Relaxed point defects in Cu2SnZnSe4 (I-4)

Each is one defect in a periodic cell, named by the atoms that it adds and removes. Nearby atoms may have rearranged, and its site needn't be the most stable one. Unless it was free, the lattice is the bulk crystal's, which may come from another functional.

One Se vacancy (Cu12Se23Sn6Zn6), relaxed in r2SCAN:
47
Lattice="2.8495 -8.5485 -5.6913 2.8495 8.5485 -5.6913 8.5485 -2.8495 5.6913" pbc="T T T"
Cu 5.693 -2.823 -8.555
Se 4.242 -1.512 -7.154
Se 9.944 -1.506 -7.155
Se 7.189 1.54 -7.174
Se 4.231 4.2 -7.163
Se 7.175 -4.112 -7.109
Sn 5.69 -5.718 -5.702
Cu 14.199 -2.884 -5.67
Cu 2.86 -2.842 -5.687
Sn 5.718 0.019 -5.699
Cu 8.541 2.851 -5.684
Cu 8.636 -2.836 -5.63
Cu 2.84 2.94 -5.635
Se 9.969 -4.265 -4.259
Se 7.251 -7.127 -4.181
Se 4.196 -4.218 -4.214
Se 7.203 -1.487 -4.206
Se 12.938 -1.459 -4.193
Se 4.142 1.457 -4.207
Se 9.91 1.516 -4.207
Se 7.241 4.26 -4.203
Se 4.198 7.203 -4.198
Cu 8.901 -0.312 -3.136
Zn 5.39 3.169 -3.135
Zn 11.415 -2.897 -2.897
Zn 5.731 -8.539 -2.831
Cu 2.854 -5.67 -2.838
Cu 8.621 -5.63 -2.847
Zn 5.718 -2.881 -2.826
Cu 2.789 0.016 -2.814
Zn 11.372 2.928 -2.771
Cu 8.601 5.68 -2.775
Se 10.04 -7.009 -1.479
Se 7.085 -4.375 -1.459
Se 4.338 -1.309 -1.514
Se 1.33 1.328 -1.453
Se 10.109 -1.341 -1.436
Se 9.965 4.301 -1.382
Sn 8.224 2.532 -0.306
Sn 8.585 -8.536 0.004
Sn 2.847 -2.81 -0.014
Sn 8.567 -2.847 0.001
Cu 5.414 -0.321 0.32
Se 10.016 1.481 1.435
Se 10.07 -4.332 1.486
Se 7.089 -1.38 1.537
Zn 8.637 0.084 2.826
